Relaxed surfaces of GaIn3TeSe3 (R3m)

Miller indices refer to the conventional cell with roughly a = 4.1 Å, c = 52.2 Å. A slab's termination, or an adsorbate's site, needn't be the most stable one. Unless it was free, the lattice is the bulk crystal's, which may come from another functional.

A (0001) slab (1 Ga, 3 In, 3 Se and 1 Te atoms), relaxed in r2SCAN with the first 4 atoms held:
8
Lattice="4.0568 0 0 -2.0284 3.5133 0 0 0 28.3915" pbc="T T F"
In 0 2.342 11.216
Se 0 0 12.474
Te 2.028 1.171 16.079
Ga 0 0 17.351
Se 0 0 7.166
In 0 2.342 8.418
In 0 0 19.972
Se 2.028 1.171 21.218

A (11-20) slab (6 Ga, 18 In, 18 Se and 6 Te atoms), relaxed in r2SCAN:
48
Lattice="7.0265 0 0 2.3422 17.4273 0 0 0 24.4819" pbc="T T F"
Te 6.978 16.141 7.01
Se 4.67 3.934 7.064
Se 2.276 7.248 7.074
Se 2.338 12.576 7.088
In 4.399 8.44 7.62
In 4.396 11.254 7.615
In 6.699 2.608 7.668
Ga 9.04 17.398 7.693
Ga 3.598 0.022 9.073
In 3.568 2.663 9.063
In 1.222 8.508 9.104
In 8.259 11.324 9.096
Se 1.264 3.965 9.226
Se 5.962 7.153 9.25
Se 5.944 12.63 9.209
Te 3.649 16.048 9.199
Se 4.767 3.818 11.197
Se 2.421 7.286 11.195
Se 2.416 12.531 11.209
Te 7.098 16.185 11.182
Ga 2.447 17.404 11.227
In 7.136 2.612 11.252
In 4.782 8.496 11.263
In 4.777 11.309 11.25
In 3.623 2.612 13.23
In 1.268 8.496 13.219
In 8.291 11.309 13.232
Se 1.253 3.818 13.284
Se 5.934 7.286 13.287
Se 5.929 12.531 13.273
Te 3.584 16.185 13.3
Ga 5.96 17.404 13.255
Se 2.449 7.153 15.232
Se 4.778 3.965 15.256
Se 2.431 12.63 15.273
Te 7.162 16.048 15.283
Ga 0.085 0.022 15.409
In 7.081 2.663 15.418
In 4.735 8.508 15.378
In 4.746 11.324 15.386
In 3.185 2.608 16.814
Ga 5.527 17.398 16.789
In 7.912 8.44 16.862
In 7.91 11.254 16.867
Se 1.157 3.934 17.418
Se 5.789 7.248 17.408
Se 5.851 12.576 17.394
Te 3.465 16.141 17.472

A (0 1 -1 20) slab (5 Ga, 15 In, 15 Se and 5 Te atoms), relaxed in r2SCAN with the first 16 atoms held:
40
Lattice="4.0568 0 0 0 29.194 0 0 0 24.9142" pbc="T T F"
In 0 22.119 10.967
Ga 0 7.653 11.143
In 2.028 12.036 11.149
In 2.028 26.608 11.115
Se 0 19.495 11.364
Se 0 28.298 11.425
Te 0 5.015 11.521
Se 0 13.722 11.452
In 2.028 19.3 13.064
Ga 2.028 4.834 13.241
In 0 9.217 13.246
In 0 23.79 13.213
Se 2.028 10.903 13.55
Se 2.028 16.676 13.462
Se 2.028 25.48 13.522
Te 2.028 2.196 13.618
Te 0 11.292 7.511
Se 0 25.878 7.47
Se 2.028 0.464 7.837
Se 2.028 15.29 7.941
In 0 14.016 8.735
In 0 28.406 8.654
In 2.028 25.017 8.89
Ga 2.028 10.568 9.032
Se 2.028 22.355 9.259
Te 2.028 7.894 9.415
In 0 16.321 15.069
Ga 0 1.903 15.275
In 2.028 6.461 15.322
In 2.028 21.023 15.3
Se 0 8.1 15.692
Se 0 22.663 15.66
Se 0 14.079 16.304
Te 0 28.759 16.41
In 0 3.753 17.15
In 0 18.341 17.075
Ga 2.028 1.017 17.717
Se 2.028 5.33 17.808
In 2.028 15.316 17.814
Se 2.028 19.896 17.789

A (1 0 -1 10) slab (4 Ga, 12 In, 12 Se and 4 Te atoms), relaxed in r2SCAN with the first 13 atoms held:
32
Lattice="4.0568 0 0 0 20.9965 0 0 0 24.8282" pbc="T T F"
Se 0 0.6 10.134
Se 0 4.709 10.195
Se 2.028 11.07 10.153
Ga 0 17.078 10.349
In 2.028 6.397 10.471
In 2.028 0.216 11.803
In 0 10.68 11.826
Se 2.028 2.56 13.05
Te 0 17.329 13.002
Se 2.028 6.668 13.111
Se 0 13.03 13.069
Ga 2.028 19.038 13.265
In 0 8.357 13.387
Te 0 15.726 5.871
Se 2.028 4.686 6.337
Ga 2.028 16.632 7.139
Se 2.028 19.132 7.24
Se 0 8.345 7.306
In 0 5.55 7.548
In 2.028 8.665 8.924
In 0 19.224 8.912
Te 2.028 15.528 9.683
In 0 2.204 14.678
In 2.028 12.826 14.708
Ga 0 20.712 15.527
In 2.028 10.316 15.989
Se 0 8.616 16.114
Te 2.028 19.109 16.056
In 2.028 5.629 16.524
Se 2.028 14.599 16.574
Se 0 3.696 16.709
In 0 12.915 17.593
